Relaxed structures: Cmce P(010) on F-43m AlP(110)

3 cells of P(010) on 2 of AlP(110), with [10-1] along [001]; the film is strained by −0.5% and −4.0% in the plane and +1.0% along its normal. The learned potential PET-MAD placed the film on the substrate, for up to three pairs of terminations. DFT then relaxed up to 6 Å on each side of the interface, with the rest of the substrate held and the rest of the film rigid, and the same atoms of each slab alone.

The interface (Al20P80), relaxed in r2SCAN+rVV10:
100
Lattice="0 5.4636 0 -7.7267 0 0 0 0 57.6" pbc="T T F"
P -3.868 1.223 6.816
P -0.005 1.223 6.816
Al -5.799 2.326 7.423
Al -1.936 2.326 7.423
Al -3.864 0.003 8.838
Al -0.001 0.003 8.838
P -5.797 4.099 8.932
P -1.934 4.099 8.932
P -3.863 1.342 10.831
P 0 1.342 10.831
Al -5.794 2.717 10.87
Al -1.93 2.717 10.87
Al -3.863 0 12.778
Al 0 0 12.778
P -5.795 4.098 12.778
P -1.932 4.098 12.778
P -3.863 1.366 14.709
P 0 1.366 14.709
Al -5.795 2.732 14.709
Al -1.932 2.732 14.709
Al -3.863 0 16.641
Al 0 0 16.641
P -5.795 4.098 16.641
P -1.932 4.098 16.641
P -3.863 1.366 18.573
P 0 1.366 18.573
Al -5.795 2.732 18.573
Al -1.932 2.732 18.573
Al -3.876 0.005 20.519
P -5.803 4.091 20.505
P -1.953 4.088 20.505
Al -0.017 5.455 20.488
P -0.029 1.412 22.401
P -3.886 1.351 22.497
Al -5.793 2.742 22.461
Al -1.983 2.753 22.471
Al -0.055 5.15 23.939
Al -3.912 5.222 24.248
P -5.859 3.987 24.437
P -1.956 3.976 24.47
P -3.902 0.572 27.066
P -1.742 0.824 27.213
P -6.5 2.357 27.195
P -4.335 2.707 27.187
P -6.987 4.476 27.329
P -1.407 4.126 27.404
P -4.364 5.358 29.24
P -6.937 1.759 29.338
P -1.366 1.429 29.368
P -3.975 3.226 29.369
P -6.497 5.093 29.424
P -1.826 3.55 29.531
P -5.394 1.231 32.628
P -3.248 1.536 32.619
P -0.243 3.052 32.628
P -5.823 3.357 32.619
P -2.819 4.873 32.628
P -0.672 5.178 32.619
P -0.242 0.32 34.752
P -5.822 0.627 34.763
P -2.818 2.141 34.752
P -0.671 2.448 34.763
P -5.393 3.962 34.752
P -3.246 4.269 34.763
P -4.106 0.32 38.013
P -1.96 0.625 38.004
P -6.682 2.141 38.013
P -4.535 2.446 38.004
P -1.531 3.962 38.013
P -7.111 4.267 38.004
P -1.53 1.231 40.136
P -7.109 1.537 40.147
P -4.105 3.052 40.136
P -1.958 3.358 40.147
P -6.681 4.873 40.136
P -4.534 5.18 40.147
P -5.394 1.231 43.398
P -3.248 1.536 43.389
P -0.243 3.052 43.398
P -5.823 3.357 43.389
P -2.819 4.873 43.398
P -0.672 5.178 43.389
P -0.242 0.32 45.521
P -5.822 0.627 45.532
P -2.818 2.141 45.521
P -0.671 2.448 45.532
P -5.393 3.962 45.521
P -3.246 4.269 45.532
P -4.094 0.347 48.747
P -1.948 0.65 48.743
P -6.67 2.168 48.747
P -4.524 2.471 48.743
P -1.519 3.99 48.747
P -7.099 4.292 48.743
P -1.517 1.26 50.854
P -7.1 1.557 50.862
P -4.093 3.081 50.854
P -1.949 3.378 50.862
P -6.668 4.902 50.854
P -4.524 5.2 50.862

The strained slab of Cmce P(010) alone (P60), relaxed in r2SCAN+rVV10:
60
Lattice="0 5.4636 0 -7.7267 0 0 0 0 38.4" pbc="T T F"
P -4.1 0.406 7.4
P -1.954 0.709 7.401
P -6.676 2.226 7.4
P -4.53 2.531 7.4
P -1.525 4.047 7.4
P -7.105 4.351 7.401
P -1.527 1.311 9.53
P -7.104 1.621 9.528
P -4.103 3.133 9.53
P -1.953 3.442 9.528
P -6.678 4.954 9.53
P -4.528 5.264 9.528
P -5.475 1.187 12.759
P -3.328 1.492 12.75
P -0.324 3.008 12.759
P -5.904 3.313 12.75
P -2.9 4.829 12.759
P -0.753 5.134 12.75
P -0.323 0.276 14.883
P -5.903 0.583 14.893
P -2.898 2.097 14.883
P -0.752 2.404 14.893
P -5.474 3.919 14.883
P -3.327 4.225 14.893
P -4.187 0.276 18.144
P -2.041 0.581 18.135
P -6.763 2.097 18.144
P -4.616 2.402 18.135
P -1.612 3.918 18.144
P -7.192 4.223 18.135
P -1.611 1.187 20.267
P -7.19 1.493 20.278
P -4.186 3.008 20.267
P -2.039 3.314 20.278
P -6.762 4.829 20.267
P -4.615 5.136 20.278
P -5.475 1.187 23.529
P -3.328 1.492 23.52
P -0.324 3.008 23.529
P -5.904 3.313 23.52
P -2.9 4.829 23.529
P -0.753 5.134 23.52
P -0.323 0.276 25.652
P -5.903 0.583 25.663
P -2.898 2.097 25.652
P -0.752 2.404 25.663
P -5.474 3.919 25.652
P -3.327 4.225 25.663
P -4.175 0.303 28.878
P -2.029 0.606 28.874
P -6.751 2.124 28.878
P -4.605 2.427 28.874
P -1.6 3.946 28.878
P -7.18 4.248 28.874
P -1.598 1.216 30.985
P -7.181 1.513 30.993
P -4.174 3.037 30.985
P -2.03 3.334 30.993
P -6.749 4.858 30.985
P -4.605 5.156 30.993
